Relaxed surfaces of FeRuSi4 (Cmce)

Miller indices refer to the conventional cell with roughly a = 10.0 Å, b = 7.9 Å, c = 8.0 Å. A slab's termination, or an adsorbate's site, needn't be the most stable one. Unless it was free, the lattice is the bulk crystal's, which may come from another functional.

A (110) slab (8 Fe, 8 Ru and 32 Si atoms), relaxed in r2SCAN:
48
Lattice="6.3701 0 0 0 7.9537 0 0 0 25.7823" pbc="T T F"
Si 3.112 0.45 7.444
Si 6.111 1.733 7.401
Si 3.446 4.388 7.612
Si 0.19 6.123 7.755
Ru 1.902 2.487 7.89
Fe 5.673 3.934 8.138
Fe 5.117 7.926 8.493
Ru 2.525 6.431 8.595
Si 4.207 2.212 8.696
Si 1.019 0.314 8.883
Si 1.295 4.403 9.191
Si 4.708 5.744 9.283
Si 2.154 2.186 10.283
Si 5.569 3.563 10.392
Si 5.808 7.531 10.681
Si 2.626 5.765 10.866
Ru 4.335 1.46 10.979
Fe 1.726 0.004 11.12
Fe 1.198 3.974 11.543
Ru 4.932 5.441 11.738
Si 0.29 1.782 11.776
Si 3.464 3.56 12.007
Si 3.716 7.533 12.334
Si 0.762 6.162 12.364
Si 1.647 0.421 13.448
Si 4.6 1.792 13.418
Si 1.898 4.394 13.775
Ru 0.431 2.512 14.044
Si 5.072 6.172 14.006
Fe 4.165 3.98 14.239
Fe 3.637 7.949 14.662
Ru 1.028 6.494 14.803
Si 2.737 2.189 14.916
Si 5.925 0.423 15.101
Si 6.163 4.391 15.391
Si 3.208 5.768 15.5
Si 0.654 2.21 16.499
Si 4.068 3.55 16.591
Si 4.343 7.64 16.899
Si 1.156 5.741 17.087
Ru 2.838 1.522 17.187
Fe 0.246 0.028 17.289
Fe 6.06 4.02 17.644
Ru 3.461 5.466 17.893
Si 5.173 1.831 18.027
Si 1.917 3.566 18.17
Si 2.25 7.503 18.339
Si 5.622 6.22 18.382

A (101) slab (16 Fe, 16 Ru and 64 Si atoms), relaxed in r2SCAN:
96
Lattice="7.8967 0 0 0 12.7756 0 0 0 25.8655" pbc="T T F"
Si 1.773 6.097 7.424
Si 6.123 12.485 7.424
Si 7.442 3.195 7.483
Si 0.455 9.583 7.483
Si 3.547 3.544 7.657
Si 4.35 9.932 7.657
Si 1.803 0.256 7.872
Ru 5.429 1.949 7.881
Si 6.094 6.644 7.872
Ru 2.467 8.337 7.881
Fe 3.928 5.769 8.176
Fe 3.969 12.157 8.176
Fe 0 5.188 8.519
Fe 0 11.575 8.519
Si 5.685 4.346 8.631
Si 2.212 10.734 8.631
Ru 1.509 2.598 8.672
Ru 6.388 8.985 8.672
Si 7.572 1.102 8.865
Si 0.325 7.49 8.865
Si 3.549 1.405 9.212
Si 4.348 7.792 9.212
Si 2.159 4.781 9.389
Si 5.737 11.169 9.389
Si 5.708 2.219 10.291
Si 2.189 8.607 10.291
Si 4.32 5.666 10.434
Si 3.577 12.054 10.434
Si 0.36 5.902 10.721
Si 7.536 12.29 10.721
Si 2.16 2.715 10.965
Ru 6.384 4.421 10.966
Si 5.737 9.103 10.965
Ru 1.513 10.808 10.966
Fe 7.874 1.822 11.149
Fe 0.023 8.209 11.149
Fe 3.941 1.304 11.581
Fe 3.956 7.691 11.581
Si 1.763 0.386 11.773
Ru 2.439 5.069 11.807
Si 6.134 6.774 11.773
Ru 5.458 11.457 11.807
Si 4.315 3.605 12.033
Si 3.582 9.993 12.033
Si 0.356 3.851 12.348
Si 7.541 10.239 12.348
Si 6.113 0.91 12.42
Si 1.783 7.297 12.42
Si 6.113 4.685 13.445
Si 1.783 11.073 13.445
Si 0.356 1.744 13.518
Si 7.541 8.132 13.518
Si 4.315 1.99 13.833
Si 3.582 8.378 13.833
Ru 2.439 0.526 14.059
Si 1.763 5.209 14.092
Ru 5.458 6.913 14.059
Si 6.134 11.596 14.092
Fe 3.941 4.291 14.284
Fe 3.956 10.679 14.284
Fe 7.874 3.773 14.716
Fe 0.023 10.161 14.716
Ru 6.384 1.174 14.9
Si 2.16 2.879 14.9
Ru 1.513 7.562 14.9
Si 5.737 9.267 14.9
Si 7.536 6.08 15.145
Si 0.36 12.468 15.145
Si 3.577 6.316 15.432
Si 4.32 12.704 15.432
Si 5.708 3.376 15.575
Si 2.189 9.764 15.575
Si 2.159 0.814 16.477
Si 5.737 7.202 16.477
Si 3.549 4.19 16.654
Si 4.348 10.578 16.654
Si 7.572 4.492 17
Si 0.325 10.88 17
Si 5.685 1.249 17.235
Ru 1.509 2.997 17.193
Si 2.212 7.636 17.235
Ru 6.388 9.385 17.193
Fe 0 0.407 17.347
Fe 0 6.795 17.347
Fe 3.969 6.214 17.69
Fe 3.928 12.602 17.69
Ru 5.429 3.646 17.984
Si 1.803 5.339 17.994
Ru 2.467 10.034 17.984
Si 6.094 11.726 17.994
Si 3.547 2.051 18.208
Si 4.35 8.439 18.208
Si 7.442 2.4 18.382
Si 6.123 5.886 18.441
Si 0.455 8.788 18.382
Si 1.773 12.274 18.441

A (001) slab (8 Fe, 8 Ru and 32 Si atoms), relaxed in r2SCAN with the first 21 atoms held:
48
Lattice="6.3701 0 0 -1.4755 6.1969 0 0 0 29.2895" pbc="T T F"
Fe 4.676 1.338 11.606
Fe 0.218 4.859 11.606
Si 4.591 3.662 12.026
Si 2.499 5.314 12.026
Ru 0.927 1.174 13.063
Si 3.24 1.994 13.396
Si 1.189 3.614 13.396
Si 5.112 0.516 13.793
Si -0.682 5.093 13.793
Ru 3.374 4.272 14.126
Si 2.143 0.563 15.164
Si 0.052 2.216 15.164
Fe 4.141 1.761 15.583
Fe 0.753 4.436 15.583
Si 4.843 3.981 16.003
Si 2.751 5.634 16.003
Ru 1.52 1.925 17.04
Si 5.577 1.104 17.373
Si -0.218 5.681 17.373
Si 3.705 2.583 17.77
Si 1.654 4.203 17.77
Si 2.251 0.37 7.336
Si -0.161 2.275 7.336
Fe 4.117 1.675 7.768
Fe 0.676 4.393 7.768
Si 4.717 4.031 7.978
Si 2.829 5.522 7.978
Ru 1.507 1.908 9.024
Si 5.556 1.066 9.424
Si -0.25 5.652 9.424
Si 3.692 2.59 9.807
Si 1.664 4.192 9.807
Ru 3.951 5.003 10.182
Si 2.386 0.882 11.176
Si 0.306 2.526 11.176
Ru 3.959 5.012 18.1
Si 2.408 0.903 19.161
Si 0.32 2.552 19.161
Fe 4.706 1.334 19.54
Fe 0.207 4.887 19.54
Si 4.567 3.646 19.994
Si 2.489 5.287 19.994
Ru 0.988 1.251 21
Si 3.262 1.95 21.376
Si 1.141 3.625 21.376
Si 5.152 0.491 21.682
Si -0.716 5.126 21.682
Ru 3.39 4.292 22.004

A (211) slab (24 Fe, 24 Ru and 96 Si atoms), relaxed in r2SCAN:
144
Lattice="11.208 0 0 -0.0805 15.0189 0 0 0 24.6965" pbc="T T F"
Ru 0.041 1.614 7.29
Si 10.127 3.73 7.416
Si 1.328 3.764 7.354
Si 9.406 0.172 7.625
Si 1.28 7.38 7.587
Si 4.217 7.38 7.575
Si 6.405 11.529 7.572
Si 10.29 11.607 7.608
Fe 5.534 13.615 7.58
Fe -0.06 13.705 7.596
Si 1.852 0.09 7.657
Si 3.691 4.099 7.745
Ru 0.5 9.652 7.74
Si 7.318 4.137 7.824
Si 6.57 7.726 7.834
Si 10.097 7.737 7.788
Ru 4.959 9.617 7.761
Si 1.511 11.981 7.842
Si 4.223 0.454 7.914
Si 6.908 0.477 7.932
Si 3.937 11.902 7.904
Fe 5.511 5.567 8.013
Ru 5.544 2.564 8.088
Fe -0.009 5.642 8.064
Ru 8.363 11.209 9.055
Fe 2.748 8.173 9.228
Si 7.064 13.355 9.212
Si 9.584 13.373 9.219
Si 9.926 1.939 9.298
Si 1.267 1.98 9.3
Fe 8.341 8.147 9.271
Si 3.717 5.968 9.431
Si 7.384 6.008 9.361
Ru 9.056 4.169 9.54
Si 6.551 9.708 9.486
Si 10.151 9.663 9.502
Si 7.349 2.323 9.613
Si 0.909 13.744 9.636
Si 4.51 13.731 9.606
Si 3.763 2.333 9.661
Ru 2.057 4.2 9.658
Fe 8.393 0.224 9.839
Si 1.207 6.429 9.832
Si 9.878 6.403 9.789
Si 1.449 10.126 9.803
Si 3.994 10.104 9.846
Fe 2.786 0.199 9.875
Ru 2.704 12.216 10.086
Ru 5.582 5.74 10.931
Si 4.277 7.887 11.041
Fe 5.574 2.749 11.141
Si 6.796 7.885 11.08
Fe 11.158 2.746 11.152
Si 7.054 11.538 11.181
Si 9.607 11.581 11.176
Si 0.961 0.593 11.292
Si 4.624 0.587 11.26
Si 3.752 4.249 11.387
Si 7.392 4.22 11.377
Si 1.732 8.306 11.424
Si 9.297 8.314 11.438
Ru 6.225 13.767 11.428
Ru 10.4 13.807 11.468
Si 7.111 0.994 11.644
Fe 11.122 9.804 11.641
Si 0.872 11.958 11.581
Si 4.532 11.964 11.555
Si 9.627 1.03 11.651
Si 9.868 4.666 11.727
Fe 5.529 9.806 11.657
Si 1.193 4.666 11.803
Ru 11.109 6.804 11.893
Ru 2.8 0.323 12.804
Si 1.508 2.461 12.894
Si 4.041 2.461 12.97
Si 4.283 6.097 13.046
Fe 8.3 12.339 13.039
Si 6.798 6.133 13.052
Si 1.748 10.187 13.115
Si 9.297 10.182 13.142
Fe 2.707 12.342 13.056
Ru 3.429 8.339 13.228
Si 6.518 2.907 13.319
Si 10.158 2.878 13.31
Ru 7.604 8.379 13.269
Si 0.889 13.84 13.273
Si 4.532 13.832 13.258
Si 1.741 6.534 13.405
Si 9.285 6.54 13.437
Fe 2.751 4.38 13.545
Si 4.222 10.565 13.521
Si 6.775 10.607 13.515
Fe 8.335 4.378 13.555
Si 7.033 14.261 13.616
Si 9.552 14.259 13.656
Ru 8.328 1.387 13.765
Ru 11.125 9.929 14.611
Fe 11.123 6.927 14.822
Si 1.494 0.698 14.864
Si 4.032 0.724 14.908
Fe 5.516 6.903 14.857
Si 1.172 12.019 14.893
Si 9.834 12.042 14.85
Ru 0.644 2.926 15.039
Si 10.146 4.794 15.035
Si 6.56 4.804 15.083
Si 1.712 8.401 15.06
Si 9.319 8.414 15.09
Ru 4.854 2.958 15.157
Si 7.278 12.438 15.21
Si 3.678 12.482 15.195
Si 6.526 1.119 15.335
Si 10.193 1.159 15.265
Si 1.434 5.147 15.397
Si 3.984 5.188 15.399
Fe 5.488 13.999 15.425
Si 4.244 8.773 15.478
Si 6.764 8.79 15.484
Fe 11.081 13.973 15.468
Ru 5.466 10.936 15.641
Fe 2.71 1.484 16.632
Ru 8.365 4.563 16.609
Fe 8.398 1.56 16.684
Si 7.001 6.65 16.765
Si 9.687 6.672 16.782
Si 9.892 10.244 16.792
Si 6.591 2.989 16.873
Si 1.11 10.165 16.855
Ru 8.869 12.529 16.936
Si 3.732 14.409 16.909
Si 7.259 14.419 16.863
Si 10.219 3.028 16.951
Si 0.85 7.037 17.039
Ru 2.121 12.494 16.956
Si 4.504 6.955 17.072
Fe 2.681 8.441 17.101
Fe 8.294 8.531 17.117
Si 3.539 10.539 17.089
Si 7.424 10.616 17.125
Si 1.341 14.766 17.11
Si 9.612 14.766 17.122
Si 1.374 3.362 17.342
Si 3.782 3.397 17.28
Ru 2.66 5.513 17.406
